Relaxed structures from a DFT study of IrF2 adsorbed on Ir(211) precovered with 3.7 N per nm²

They can include metastable forms and reference structures, such as a clean host or a free molecule. Learned potentials proposed many of the starting structures, and made any amorphous part.

A slab (F2Ir73N4), relaxed in rev-vdW-DF2 with the first 36 atoms held:
79
Lattice="10.5678 0 0 -2.1136 10.3543 0 0 0 25" pbc="T T F"
Ir 9.511 0.863 6
Ir 7.397 2.589 6
Ir 5.284 4.314 6
Ir 3.17 6.04 6
Ir 1.057 7.766 6
Ir -1.057 9.492 6
Ir 3.523 0 6.788
Ir 1.409 1.726 6.788
Ir -0.705 3.451 6.788
Ir 7.75 5.177 6.788
Ir 5.636 6.903 6.788
Ir 3.523 8.629 6.788
Ir 5.988 0.863 7.575
Ir 3.875 2.589 7.575
Ir 1.761 4.314 7.575
Ir -0.352 6.04 7.575
Ir 8.102 7.766 7.575
Ir 5.988 9.492 7.575
Ir 0 0 8.363
Ir 8.454 1.726 8.363
Ir 6.341 3.451 8.363
Ir 4.227 5.177 8.363
Ir 2.114 6.903 8.363
Ir 0 8.629 8.363
Ir 2.466 0.863 9.151
Ir 0.352 2.589 9.151
Ir 8.806 4.314 9.151
Ir 6.693 6.04 9.151
Ir 4.579 7.766 9.151
Ir 2.466 9.492 9.151
Ir 7.045 0 9.938
Ir 4.932 1.726 9.938
Ir 2.818 3.451 9.938
Ir 0.705 5.177 9.938
Ir -1.409 6.903 9.938
Ir 7.045 8.629 9.938
Ir 9.496 0.849 10.703
Ir 7.38 2.567 10.708
Ir 5.274 4.297 10.704
Ir 3.16 6.021 10.705
Ir 1.041 7.747 10.688
Ir -1.073 9.477 10.705
Ir 1.41 1.709 11.479
Ir 9.835 3.437 11.483
Ir 7.742 5.146 11.484
Ir 5.62 6.9 11.48
Ir 3.513 8.603 11.466
Ir 1.386 10.34 11.466
Ir 3.878 2.615 12.249
Ir 6.013 9.5 12.249
Ir 5.976 0.847 12.261
Ir 1.771 4.313 12.258
Ir -0.354 6.038 12.269
Ir 8.098 7.774 12.258
Ir 10.55 0.018 13.107
Ir 8.47 1.736 13.113
Ir 6.347 3.468 13.113
Ir 4.248 5.164 13.108
Ir 2.112 6.914 13.078
Ir 0.011 8.63 13.078
Ir 2.408 0.794 13.831
Ir 0.321 2.566 13.762
Ir 6.677 6.004 13.764
Ir 4.524 7.697 13.831
Ir 2.431 9.449 13.756
Ir 8.851 4.368 13.863
Ir 7.003 0.038 14.589
Ir 4.976 1.692 14.588
Ir 0.702 5.27 14.617
Ir -1.317 6.918 14.617
Ir 2.806 3.46 14.715
Ir 7.055 8.618 14.714
N 3.228 1.674 15.38
Ir 7.272 2.438 15.363
N 5.221 8.677 15.38
N 1.931 4.662 15.821
N 8.407 8 15.82
F 8.549 3.978 15.992
F 7.096 2.238 17.251

A slab (F2Ir73N4), relaxed in rev-vdW-DF2 with the first 36 atoms held:
79
Lattice="10.5678 0 0 -2.1136 10.3543 0 0 0 25" pbc="T T F"
Ir 9.511 0.863 6
Ir 7.397 2.589 6
Ir 5.284 4.314 6
Ir 3.17 6.04 6
Ir 1.057 7.766 6
Ir -1.057 9.492 6
Ir 3.523 0 6.788
Ir 1.409 1.726 6.788
Ir -0.705 3.451 6.788
Ir 7.75 5.177 6.788
Ir 5.636 6.903 6.788
Ir 3.523 8.629 6.788
Ir 5.988 0.863 7.575
Ir 3.875 2.589 7.575
Ir 1.761 4.314 7.575
Ir -0.352 6.04 7.575
Ir 8.102 7.766 7.575
Ir 5.988 9.492 7.575
Ir 0 0 8.363
Ir 8.454 1.726 8.363
Ir 6.341 3.451 8.363
Ir 4.227 5.177 8.363
Ir 2.114 6.903 8.363
Ir 0 8.629 8.363
Ir 2.466 0.863 9.151
Ir 0.352 2.589 9.151
Ir 8.806 4.314 9.151
Ir 6.693 6.04 9.151
Ir 4.579 7.766 9.151
Ir 2.466 9.492 9.151
Ir 7.045 0 9.938
Ir 4.932 1.726 9.938
Ir 2.818 3.451 9.938
Ir 0.705 5.177 9.938
Ir -1.409 6.903 9.938
Ir 7.045 8.629 9.938
Ir 9.495 0.843 10.704
Ir 7.384 2.575 10.691
Ir 5.272 4.296 10.708
Ir 3.156 6.023 10.694
Ir 1.041 7.75 10.708
Ir -1.069 9.477 10.696
Ir 1.388 1.704 11.464
Ir 9.846 3.426 11.464
Ir 7.736 5.175 11.487
Ir 5.626 6.879 11.47
Ir 3.502 8.614 11.471
Ir 1.41 10.34 11.487
Ir 5.991 0.89 12.247
Ir 8.128 7.773 12.248
Ir 3.88 2.589 12.262
Ir 1.759 4.311 12.271
Ir -0.353 6.045 12.263
Ir 5.98 9.481 12.271
Ir 8.447 1.754 13.119
Ir 6.361 3.443 13.107
Ir 4.226 5.185 13.088
Ir 2.122 6.903 13.088
Ir -0.009 8.647 13.108
Ir -2.084 10.352 13.124
Ir 2.427 0.846 13.767
Ir 0.365 2.604 13.817
Ir 8.798 4.271 13.769
Ir 6.641 5.979 13.835
Ir 4.556 7.736 13.765
Ir 2.42 9.43 13.835
Ir 7.114 0.006 14.59
Ir 2.774 3.507 14.625
Ir 0.767 5.145 14.625
Ir 7.037 8.695 14.589
Ir 4.92 1.75 14.715
Ir -1.383 6.896 14.715
Ir 9.463 0.807 15.318
N 7.349 6.975 15.368
N 3.253 10.322 15.369
N 4.02 2.925 15.826
N -0.05 6.253 15.825
F 8.91 2.214 16.541
F 0.298 0.497 16.62

A slab (F2Ir73N4), relaxed in rev-vdW-DF2 with the first 36 atoms held:
79
Lattice="10.5678 0 0 -2.1136 10.3543 0 0 0 25" pbc="T T F"
Ir 9.511 0.863 6
Ir 7.397 2.589 6
Ir 5.284 4.314 6
Ir 3.17 6.04 6
Ir 1.057 7.766 6
Ir -1.057 9.492 6
Ir 3.523 0 6.788
Ir 1.409 1.726 6.788
Ir -0.705 3.451 6.788
Ir 7.75 5.177 6.788
Ir 5.636 6.903 6.788
Ir 3.523 8.629 6.788
Ir 5.988 0.863 7.575
Ir 3.875 2.589 7.575
Ir 1.761 4.314 7.575
Ir -0.352 6.04 7.575
Ir 8.102 7.766 7.575
Ir 5.988 9.492 7.575
Ir 0 0 8.363
Ir 8.454 1.726 8.363
Ir 6.341 3.451 8.363
Ir 4.227 5.177 8.363
Ir 2.114 6.903 8.363
Ir 0 8.629 8.363
Ir 2.466 0.863 9.151
Ir 0.352 2.589 9.151
Ir 8.806 4.314 9.151
Ir 6.693 6.04 9.151
Ir 4.579 7.766 9.151
Ir 2.466 9.492 9.151
Ir 7.045 0 9.938
Ir 4.932 1.726 9.938
Ir 2.818 3.451 9.938
Ir 0.705 5.177 9.938
Ir -1.409 6.903 9.938
Ir 7.045 8.629 9.938
Ir 9.496 0.852 10.691
Ir 7.384 2.57 10.704
Ir 5.269 4.295 10.704
Ir 3.16 6.024 10.7
Ir 1.044 7.757 10.708
Ir -1.065 9.475 10.718
Ir 1.403 10.348 11.432
Ir 1.403 1.699 11.482
Ir 9.847 3.439 11.468
Ir 7.734 5.159 11.46
Ir 5.622 6.901 11.487
Ir 3.499 8.615 11.492
Ir 1.773 4.324 12.241
Ir 6.006 9.506 12.238
Ir 5.969 0.863 12.297
Ir 3.88 2.592 12.302
Ir -0.352 6.03 12.29
Ir 8.105 7.775 12.269
Ir 10.513 0.02 13.084
Ir 8.488 1.738 13.103
Ir 6.351 3.468 13.109
Ir 4.252 5.189 13.107
Ir 2.126 6.869 13.082
Ir -0.031 8.593 13.122
Ir 0.344 2.566 13.778
Ir 8.799 4.308 13.838
Ir 6.678 5.99 13.764
Ir 4.532 7.719 13.846
Ir 2.479 9.497 13.848
Ir 2.436 0.941 13.859
Ir 7.043 0.08 14.602
Ir 4.934 1.811 14.61
Ir 2.833 3.454 14.626
Ir 0.641 5.202 14.633
Ir -1.382 6.816 14.651
Ir 7.084 8.622 14.724
N 0.735 9.587 14.672
Ir 7.386 2.542 15.295
N 5.249 8.714 15.377
N 1.885 4.502 15.797
N 8.383 7.94 15.848
F 4.54 1.456 16.482
F 7.558 2.782 17.156

A slab (F2Ir73N4), relaxed in rev-vdW-DF2 with the first 36 atoms held:
79
Lattice="10.5678 0 0 -2.1136 10.3543 0 0 0 25" pbc="T T F"
Ir 9.511 0.863 6
Ir 7.397 2.589 6
Ir 5.284 4.314 6
Ir 3.17 6.04 6
Ir 1.057 7.766 6
Ir -1.057 9.492 6
Ir 3.523 0 6.788
Ir 1.409 1.726 6.788
Ir -0.705 3.451 6.788
Ir 7.75 5.177 6.788
Ir 5.636 6.903 6.788
Ir 3.523 8.629 6.788
Ir 5.988 0.863 7.575
Ir 3.875 2.589 7.575
Ir 1.761 4.314 7.575
Ir -0.352 6.04 7.575
Ir 8.102 7.766 7.575
Ir 5.988 9.492 7.575
Ir 0 0 8.363
Ir 8.454 1.726 8.363
Ir 6.341 3.451 8.363
Ir 4.227 5.177 8.363
Ir 2.114 6.903 8.363
Ir 0 8.629 8.363
Ir 2.466 0.863 9.151
Ir 0.352 2.589 9.151
Ir 8.806 4.314 9.151
Ir 6.693 6.04 9.151
Ir 4.579 7.766 9.151
Ir 2.466 9.492 9.151
Ir 7.045 0 9.938
Ir 4.932 1.726 9.938
Ir 2.818 3.451 9.938
Ir 0.705 5.177 9.938
Ir -1.409 6.903 9.938
Ir 7.045 8.629 9.938
Ir 9.494 0.845 10.712
Ir 7.392 2.567 10.722
Ir 5.267 4.303 10.688
Ir 3.157 6.027 10.7
Ir 1.044 7.745 10.702
Ir -1.069 9.471 10.693
Ir 9.857 3.445 11.44
Ir 1.381 1.71 11.476
Ir 7.742 5.145 11.481
Ir 5.619 6.894 11.477
Ir 3.494 8.602 11.482
Ir 1.4 10.327 11.49
Ir 8.101 7.779 12.243
Ir 5.997 0.861 12.26
Ir 3.877 2.589 12.289
Ir 1.757 4.324 12.252
Ir -0.352 6.041 12.293
Ir 5.973 9.479 12.316
Ir 8.438 1.693 13.127
Ir 6.309 3.461 13.074
Ir 4.268 5.172 13.053
Ir 2.129 6.936 13.098
Ir -0.009 8.631 13.078
Ir -2.093 10.318 13.079
Ir 2.445 0.86 13.772
Ir 6.678 6.005 13.77
Ir 4.567 7.737 13.841
Ir 2.427 9.503 13.794
Ir 0.416 2.583 13.862
Ir 8.795 4.382 13.872
Ir 4.875 1.782 14.636
Ir 2.885 3.411 14.583
Ir 0.682 5.271 14.611
Ir -1.363 6.887 14.64
Ir 6.984 8.634 14.638
Ir 4.972 10.274 14.644
N 9.231 2.665 14.672
N 2.531 4.993 15.53
N 6.125 1.04 15.743
Ir 2.663 6.796 15.659
N 8.254 7.954 15.789
F 2.172 8.863 15.768
F 3.638 7.278 17.24

A slab (F2Ir73N4), relaxed in rev-vdW-DF2 with the first 36 atoms held:
79
Lattice="10.5678 0 0 -2.1136 10.3543 0 0 0 25" pbc="T T F"
Ir 9.511 0.863 6
Ir 7.397 2.589 6
Ir 5.284 4.314 6
Ir 3.17 6.04 6
Ir 1.057 7.766 6
Ir -1.057 9.492 6
Ir 3.523 0 6.788
Ir 1.409 1.726 6.788
Ir -0.705 3.451 6.788
Ir 7.75 5.177 6.788
Ir 5.636 6.903 6.788
Ir 3.523 8.629 6.788
Ir 5.988 0.863 7.575
Ir 3.875 2.589 7.575
Ir 1.761 4.314 7.575
Ir -0.352 6.04 7.575
Ir 8.102 7.766 7.575
Ir 5.988 9.492 7.575
Ir 0 0 8.363
Ir 8.454 1.726 8.363
Ir 6.341 3.451 8.363
Ir 4.227 5.177 8.363
Ir 2.114 6.903 8.363
Ir 0 8.629 8.363
Ir 2.466 0.863 9.151
Ir 0.352 2.589 9.151
Ir 8.806 4.314 9.151
Ir 6.693 6.04 9.151
Ir 4.579 7.766 9.151
Ir 2.466 9.492 9.151
Ir 7.045 0 9.938
Ir 4.932 1.726 9.938
Ir 2.818 3.451 9.938
Ir 0.705 5.177 9.938
Ir -1.409 6.903 9.938
Ir 7.045 8.629 9.938
Ir 9.498 0.849 10.699
Ir 7.383 2.567 10.691
Ir 5.272 4.301 10.715
Ir 3.162 6.024 10.724
Ir 1.042 7.748 10.688
Ir -1.06 9.485 10.702
Ir 5.635 6.9 11.44
Ir 1.395 1.713 11.513
Ir 9.853 3.421 11.492
Ir 7.728 5.154 11.469
Ir 3.515 8.596 11.468
Ir 1.39 10.344 11.484
Ir 5.972 0.863 12.246
Ir 8.108 7.775 12.243
Ir 3.874 2.613 12.258
Ir 1.757 4.307 12.285
Ir -0.363 6.036 12.289
Ir 6.009 9.477 12.27
Ir 0.011 0.004 13.07
Ir 8.467 1.739 13.095
Ir 6.359 3.448 13.11
Ir 4.189 5.125 13.137
Ir 2.077 6.924 13.066
Ir 0.014 8.63 13.098
Ir 2.451 0.782 13.84
Ir 0.302 2.572 13.817
Ir 8.784 4.342 13.841
Ir 6.711 6.033 13.839
Ir 2.489 9.445 13.781
Ir 4.569 7.828 13.874
Ir 4.934 10.331 14.54
Ir 5.02 1.686 14.615
Ir 0.634 5.292 14.638
Ir -1.399 6.891 14.63
Ir 7.048 8.761 14.639
Ir 2.791 3.421 14.733
N 4.969 6.102 14.68
Ir 7.364 2.463 15.301
N 3.267 1.656 15.391
F -0.153 2.147 15.686
N 1.87 4.62 15.787
N 8.274 8.03 15.785
F 7.581 2.779 17.142
